Relaxed structures from a DFT study of CH3CC adsorbed on Ru(0001) precovered with 2.0 CN per nm²

They can include metastable forms and reference structures, such as a clean host or a free molecule. Learned potentials proposed many of the starting structures, and made any amorphous part.

A slab (C5H3N2Ru64), relaxed in rev-vdW-DF2 with the first 32 atoms held:
74
Lattice="10.8425 0 0 -5.4212 9.3898 0 0 0 22.5" pbc="T T F"
Ru 0 1.565 6
Ru 2.711 1.565 6
Ru 5.421 1.565 6
Ru 8.132 1.565 6
Ru -1.355 3.912 6
Ru 1.355 3.912 6
Ru 4.066 3.912 6
Ru 6.777 3.912 6
Ru -2.711 6.26 6
Ru 0 6.26 6
Ru 2.711 6.26 6
Ru 5.421 6.26 6
Ru -4.066 8.607 6
Ru -1.355 8.607 6
Ru 1.355 8.607 6
Ru 4.066 8.607 6
Ru 1.355 0.783 8.138
Ru 4.066 0.783 8.138
Ru 6.777 0.783 8.138
Ru 9.487 0.783 8.138
Ru 0 3.13 8.138
Ru 2.711 3.13 8.138
Ru 5.421 3.13 8.138
Ru 8.132 3.13 8.138
Ru -1.355 5.477 8.138
Ru 1.355 5.477 8.138
Ru 4.066 5.477 8.138
Ru 6.777 5.477 8.138
Ru -2.711 7.825 8.138
Ru 0 7.825 8.138
Ru 2.711 7.825 8.138
Ru 5.421 7.825 8.138
Ru 6.793 3.901 10.244
Ru 5.425 1.543 10.254
Ru 0 1.571 10.261
Ru 2.726 1.56 10.272
Ru 8.132 1.575 10.265
Ru -1.363 3.909 10.27
Ru 1.361 3.918 10.257
Ru 4.079 3.904 10.292
Ru -2.696 6.263 10.257
Ru 0.015 6.263 10.264
Ru 2.719 6.258 10.267
Ru 5.443 6.258 10.287
Ru -4.06 8.604 10.286
Ru -1.349 8.601 10.277
Ru 1.36 8.591 10.272
Ru 4.07 8.607 10.258
Ru 6.747 0.745 12.317
Ru 1.381 0.77 12.316
Ru 4.09 0.772 12.325
Ru -1.34 5.516 12.318
Ru -2.708 7.804 12.326
Ru 0 7.82 12.327
Ru 9.47 0.83 12.373
Ru -0.033 3.106 12.362
Ru 2.71 3.075 12.369
Ru 5.332 3.069 12.369
Ru 8.181 3.106 12.416
Ru 4.135 5.439 12.363
Ru 1.354 5.509 12.381
Ru 6.781 5.566 12.377
Ru 2.712 7.795 12.366
Ru 5.425 7.822 12.375
C 6.812 3.882 13.593
C 1.355 4.143 13.796
C 4.053 8.891 13.82
C 5.657 4.533 14.001
N 1.348 2.977 14.227
N 4.056 7.75 14.291
H 4.163 5.349 15.349
C 5.112 4.802 15.37
H 4.961 3.844 15.893
H 5.837 5.403 15.943

A slab (C5H3N2Ru64), relaxed in rev-vdW-DF2 with the first 32 atoms held:
74
Lattice="10.8425 0 0 -5.4212 9.3898 0 0 0 22.5" pbc="T T F"
Ru 0 1.565 6
Ru 2.711 1.565 6
Ru 5.421 1.565 6
Ru 8.132 1.565 6
Ru -1.355 3.912 6
Ru 1.355 3.912 6
Ru 4.066 3.912 6
Ru 6.777 3.912 6
Ru -2.711 6.26 6
Ru 0 6.26 6
Ru 2.711 6.26 6
Ru 5.421 6.26 6
Ru -4.066 8.607 6
Ru -1.355 8.607 6
Ru 1.355 8.607 6
Ru 4.066 8.607 6
Ru 1.355 0.783 8.138
Ru 4.066 0.783 8.138
Ru 6.777 0.783 8.138
Ru 9.487 0.783 8.138
Ru 0 3.13 8.138
Ru 2.711 3.13 8.138
Ru 5.421 3.13 8.138
Ru 8.132 3.13 8.138
Ru -1.355 5.477 8.138
Ru 1.355 5.477 8.138
Ru 4.066 5.477 8.138
Ru 6.777 5.477 8.138
Ru -2.711 7.825 8.138
Ru 0 7.825 8.138
Ru 2.711 7.825 8.138
Ru 5.421 7.825 8.138
Ru -1.351 3.916 10.239
Ru 6.771 3.917 10.246
Ru 0.009 1.568 10.28
Ru 2.714 1.564 10.274
Ru 5.428 1.567 10.27
Ru 8.135 1.571 10.28
Ru 1.369 3.922 10.264
Ru 4.066 3.905 10.271
Ru -2.697 6.257 10.273
Ru -0.008 6.252 10.278
Ru 2.728 6.26 10.273
Ru 5.421 6.267 10.251
Ru -4.058 8.603 10.268
Ru -1.349 8.597 10.268
Ru 1.358 8.608 10.254
Ru 4.074 8.612 10.271
Ru 1.384 0.756 12.333
Ru 4.04 0.783 12.315
Ru 2.693 3.111 12.326
Ru 5.442 3.099 12.322
Ru 1.396 5.47 12.319
Ru 6.757 5.463 12.348
Ru -2.659 7.818 12.328
Ru 2.706 7.808 12.341
Ru 6.758 0.795 12.388
Ru 9.526 0.847 12.375
Ru 0.099 3.062 12.385
Ru 8.056 3.068 12.366
Ru 4.054 5.419 12.361
Ru -1.371 5.497 12.409
Ru -0.033 7.766 12.378
Ru 5.426 7.886 12.379
C -1.341 3.933 13.607
C 5.4 6.517 13.793
C 1.334 8.814 13.805
C -1.373 2.599 13.991
N 5.394 5.358 14.236
N 1.375 7.649 14.233
H 9.379 0.879 15.317
C 9.433 1.975 15.355
H -0.504 2.259 15.914
H 8.552 2.346 15.904

A slab (C5H3N2Ru64), relaxed in rev-vdW-DF2 with the first 32 atoms held:
74
Lattice="10.8425 0 0 -5.4212 9.3898 0 0 0 22.5" pbc="T T F"
Ru 0 1.565 6
Ru 2.711 1.565 6
Ru 5.421 1.565 6
Ru 8.132 1.565 6
Ru -1.355 3.912 6
Ru 1.355 3.912 6
Ru 4.066 3.912 6
Ru 6.777 3.912 6
Ru -2.711 6.26 6
Ru 0 6.26 6
Ru 2.711 6.26 6
Ru 5.421 6.26 6
Ru -4.066 8.607 6
Ru -1.355 8.607 6
Ru 1.355 8.607 6
Ru 4.066 8.607 6
Ru 1.355 0.783 8.138
Ru 4.066 0.783 8.138
Ru 6.777 0.783 8.138
Ru 9.487 0.783 8.138
Ru 0 3.13 8.138
Ru 2.711 3.13 8.138
Ru 5.421 3.13 8.138
Ru 8.132 3.13 8.138
Ru -1.355 5.477 8.138
Ru 1.355 5.477 8.138
Ru 4.066 5.477 8.138
Ru 6.777 5.477 8.138
Ru -2.711 7.825 8.138
Ru 0 7.825 8.138
Ru 2.711 7.825 8.138
Ru 5.421 7.825 8.138
Ru 2.711 1.551 10.249
Ru 5.417 6.259 10.236
Ru 0.01 1.563 10.258
Ru 5.425 1.557 10.263
Ru 8.127 1.568 10.27
Ru -1.353 3.914 10.251
Ru 1.367 3.909 10.266
Ru 4.07 3.907 10.255
Ru 6.775 3.908 10.283
Ru 2.741 6.244 10.295
Ru -2.696 6.26 10.264
Ru 0.008 6.262 10.271
Ru -4.062 8.609 10.268
Ru -1.353 8.596 10.282
Ru 1.358 8.601 10.274
Ru 4.063 8.606 10.281
Ru 1.367 0.799 12.316
Ru 4.061 0.753 12.324
Ru 6.765 0.762 12.325
Ru 9.484 0.767 12.318
Ru 1.369 5.503 12.331
Ru 6.799 5.511 12.334
Ru -2.692 7.834 12.337
Ru 0.006 7.828 12.328
Ru 2.675 7.85 12.334
Ru 5.431 7.896 12.347
Ru 0.009 3.089 12.355
Ru 2.635 3.106 12.38
Ru 5.488 3.051 12.395
Ru 8.096 3.087 12.371
Ru -1.346 5.527 12.374
Ru 4.006 5.487 12.564
C 4.179 3.606 13.71
C -1.348 4.145 13.777
C 5.337 6.326 13.759
C 3.079 4.287 14.136
N -1.354 2.989 14.233
N 6.382 6.774 14.255
H 1.546 5.239 15.319
C 2.443 4.617 15.44
H 2.147 3.686 15.949
H 3.159 5.156 16.082

A slab (C5H3N2Ru64), relaxed in rev-vdW-DF2 with the first 32 atoms held:
74
Lattice="10.8425 0 0 -5.4212 9.3898 0 0 0 22.5" pbc="T T F"
Ru 0 1.565 6
Ru 2.711 1.565 6
Ru 5.421 1.565 6
Ru 8.132 1.565 6
Ru -1.355 3.912 6
Ru 1.355 3.912 6
Ru 4.066 3.912 6
Ru 6.777 3.912 6
Ru -2.711 6.26 6
Ru 0 6.26 6
Ru 2.711 6.26 6
Ru 5.421 6.26 6
Ru -4.066 8.607 6
Ru -1.355 8.607 6
Ru 1.355 8.607 6
Ru 4.066 8.607 6
Ru 1.355 0.783 8.138
Ru 4.066 0.783 8.138
Ru 6.777 0.783 8.138
Ru 9.487 0.783 8.138
Ru 0 3.13 8.138
Ru 2.711 3.13 8.138
Ru 5.421 3.13 8.138
Ru 8.132 3.13 8.138
Ru -1.355 5.477 8.138
Ru 1.355 5.477 8.138
Ru 4.066 5.477 8.138
Ru 6.777 5.477 8.138
Ru -2.711 7.825 8.138
Ru 0 7.825 8.138
Ru 2.711 7.825 8.138
Ru 5.421 7.825 8.138
Ru 6.789 3.907 10.245
Ru 0.009 1.567 10.273
Ru 2.728 1.567 10.274
Ru 5.424 1.553 10.258
Ru 8.137 1.578 10.274
Ru -1.358 3.904 10.271
Ru 1.363 3.911 10.278
Ru 4.075 3.904 10.287
Ru -2.699 6.26 10.252
Ru 0.017 6.258 10.267
Ru 2.714 6.256 10.266
Ru 5.439 6.259 10.279
Ru -4.061 8.595 10.275
Ru -1.346 8.598 10.256
Ru 1.361 8.595 10.274
Ru 4.072 8.607 10.258
Ru 1.363 0.809 12.316
Ru 6.777 0.771 12.308
Ru -0.019 3.145 12.33
Ru 2.678 3.133 12.336
Ru -1.314 5.465 12.315
Ru 1.347 5.461 12.323
Ru 4.051 0.832 12.37
Ru 9.481 0.858 12.388
Ru 5.32 3.084 12.374
Ru 8.188 3.107 12.415
Ru 4.095 5.429 12.367
Ru 6.768 5.562 12.373
Ru -2.763 7.803 12.362
Ru 0.047 7.791 12.392
Ru 2.699 7.789 12.366
Ru 5.408 7.815 12.37
C 6.815 3.879 13.597
C -1.17 8.492 13.769
C 4.049 8.878 13.797
C 5.672 4.533 14.013
N -2.182 9.071 14.205
N 4.062 7.734 14.27
C 5.136 4.823 15.38
H 4.197 5.389 15.358
H 4.97 3.873 15.912
H 5.874 5.415 15.944

A slab (C5H3N2Ru64), relaxed in rev-vdW-DF2 with the first 32 atoms held:
74
Lattice="10.8425 0 0 -5.4212 9.3898 0 0 0 22.5" pbc="T T F"
Ru 0 1.565 6
Ru 2.711 1.565 6
Ru 5.421 1.565 6
Ru 8.132 1.565 6
Ru -1.355 3.912 6
Ru 1.355 3.912 6
Ru 4.066 3.912 6
Ru 6.777 3.912 6
Ru -2.711 6.26 6
Ru 0 6.26 6
Ru 2.711 6.26 6
Ru 5.421 6.26 6
Ru -4.066 8.607 6
Ru -1.355 8.607 6
Ru 1.355 8.607 6
Ru 4.066 8.607 6
Ru 1.355 0.783 8.138
Ru 4.066 0.783 8.138
Ru 6.777 0.783 8.138
Ru 9.487 0.783 8.138
Ru 0 3.13 8.138
Ru 2.711 3.13 8.138
Ru 5.421 3.13 8.138
Ru 8.132 3.13 8.138
Ru -1.355 5.477 8.138
Ru 1.355 5.477 8.138
Ru 4.066 5.477 8.138
Ru 6.777 5.477 8.138
Ru -2.711 7.825 8.138
Ru 0 7.825 8.138
Ru 2.711 7.825 8.138
Ru 5.421 7.825 8.138
Ru 0 1.553 10.247
Ru 6.777 3.907 10.232
Ru 0.002 6.256 10.236
Ru 8.126 1.543 10.261
Ru 2.724 1.56 10.27
Ru 5.425 1.569 10.274
Ru -1.359 3.921 10.29
Ru 1.358 3.912 10.275
Ru 4.082 3.902 10.284
Ru -2.702 6.249 10.29
Ru 2.71 6.257 10.269
Ru 5.418 6.256 10.264
Ru -4.065 8.608 10.271
Ru -1.35 8.604 10.275
Ru 1.356 8.596 10.267
Ru 4.066 8.602 10.277
Ru 6.775 0.741 12.318
Ru 4.097 0.798 12.333
Ru 0.041 3.11 12.343
Ru 2.761 3.137 12.33
Ru 8.194 3.091 12.35
Ru 1.391 5.474 12.342
Ru 4.044 5.497 12.315
Ru 2.731 7.835 12.335
Ru 5.431 7.777 12.323
Ru -2.726 7.878 12.331
Ru 1.404 0.777 12.367
Ru 9.437 0.76 12.39
Ru 5.377 3.1 12.43
Ru 6.781 5.604 12.378
Ru 0.008 7.86 12.356
Ru -1.452 5.418 12.522
C 6.766 3.922 13.563
C -0.188 1.407 13.798
C -0.115 6.185 13.756
C 7.929 4.565 14.024
N 0.78 2.04 14.247
N 0.883 6.727 14.257
C -2.52 4.737 15.467
H -1.577 4.207 15.668
H -2.353 5.798 15.7
H 7.541 4.341 16.132
